Relaxed crystal structures

CaSn2P2 (P63/mmc), relaxed in optB86b-vdW:
{"group": "P6_3/mmc", "cell": {"a": 3.933, "c": 21.248}, "sites": [["Ca", "2a", 0, 0, 0], ["Sn", "4f", "1/3", "2/3", 0.1522], ["P", "4f", "1/3", "2/3", 0.5846]]}

SnP3 (R-3m), relaxed in optB86b-vdW:
{"group": "R-3m", "cell": {"a": 7.427, "c": 10.546}, "sites": [["Sn", "6c", 0, 0, 0.2566], ["P", "18h", 0.5136, 0.4864, 0.2822]]}

NaSnP (P63mc), relaxed in optB86b-vdW:
{"group": "P6_3mc", "cell": {"a": 3.878, "c": 12.022}, "sites": [["Na", "2a", 0, 0, 0], ["P", "2b", "1/3", "2/3", 0.1597], ["Sn", "2b", "2/3", "1/3", 0.2719]]}

SnP2S6 (R3), relaxed in optB86b-vdW:
{"group": "R3", "cell": {"a": 6.029, "c": 19.347}, "sites": [["Sn", "3a", 0, 0, 0], ["P", "3a", "1/3", "2/3", 0.0569], ["P", "3a", "1/3", "2/3", -0.0587], ["S", "9b", 0.332, 0.3399, 0.0855], ["S", "9b", 0.0091, 0.3371, -0.0866]]}

SnP2S (Pmn21), relaxed in optB86b-vdW:
{"group": "Pmn2_1", "cell": {"a": 3.621, "b": 10.767, "c": 4.37}, "sites": [["Sn", "2a", 0, 0.1414, 0], ["S", "2a", 0, 0.8949, 0.9258], ["P", "2a", 0, 0.4013, 0.4354], ["P", "2a", 0, 0.5996, 0.2695]]}

SnP4F2 (Pm), relaxed in optB86b-vdW:
{"group": "Pm", "cell": {"a": 4.257, "b": 3.388, "c": 9.387, "beta": 101.5}, "sites": [["P", "1a", 0.0616, 0, 0.1233], ["P", "1b", 0.4105, 0.5, 0.1211], ["P", "1b", 0.4577, 0.5, 0.8856], ["P", "1a", 0.8072, 0, 0.8885], ["Sn", "1a", 0.7667, 0, 0.4559], ["F", "1b", 0.8238, 0.5, 0.6016], ["F", "1a", 0.2918, 0, 0.5257]]}

SnP2F2 (Pm), relaxed in optB86b-vdW:
{"group": "Pm", "cell": {"a": 4.219, "b": 3.423, "c": 12.99, "beta": 95.39}, "sites": [["P", "1a", 0.0192, 0, 0.0854], ["P", "1b", 0.3715, 0.5, 0.0884], ["P", "1b", 0.474, 0.5, 0.9213], ["P", "1a", 0.8233, 0, 0.9179], ["Sn", "1a", 0.6548, 0, 0.3201], ["F", "1b", 0.6839, 0.5, 0.4249], ["F", "1a", 0.1672, 0, 0.3734], ["Sn", "1b", 0.2401, 0.5, 0.6192], ["F", "1a", 0.2762, 0, 0.7226], ["F", "1b", 0.758, 0.5, 0.6746]]}

SnF2 (I4mm), relaxed in optB86b-vdW:
{"group": "I4mm", "cell": {"a": 4.119, "c": 5.937}, "sites": [["Sn", "2a", 0, 0, 0], ["F", "4b", 0, 0.5, 0.2132]]}

SnP4F2 (Pm), relaxed in r2SCAN:
{"group": "Pm", "cell": {"a": 4.304, "b": 3.363, "c": 9.802, "beta": 101.28}, "sites": [["P", "1a", 0.0616, 0, 0.1173], ["P", "1b", 0.3987, 0.5, 0.1155], ["P", "1b", 0.4622, 0.5, 0.8943], ["P", "1a", 0.8, 0, 0.8963], ["Sn", "1a", 0.7651, 0, 0.4657], ["F", "1b", 0.819, 0.5, 0.6027], ["F", "1a", 0.2844, 0, 0.5248]]}

SnP6S (Cm), relaxed in optB86b-vdW:
{"group": "Cm", "cell": {"a": 10.778, "b": 3.39, "c": 9.046, "beta": 93.12}, "sites": [["S", "2a", 0.096, 0, 0.0064], ["Sn", "2a", 0.1411, 0.5, 0.7925], ["P", "2a", 0.8925, 0.5, 0.7063], ["P", "2a", 0.8771, 0, 0.5419], ["P", "2a", 0.0752, 0, 0.4735], ["P", "2a", 0.0849, 0.5, 0.3105], ["P", "2a", 0.8859, 0.5, 0.2158], ["P", "2a", 0.8993, 0, 0.0503]]}

SnP2Se6 (R3), relaxed in optB86b-vdW:
{"group": "R3", "cell": {"a": 6.369, "c": 19.79}, "sites": [["Sn", "3a", 0, 0, 0], ["P", "3a", "1/3", "2/3", 0.0549], ["P", "3a", "1/3", "2/3", -0.0596], ["Se", "9b", 0.3417, 0.3375, 0.0867], ["Se", "9b", -0.0021, 0.331, -0.0895]]}
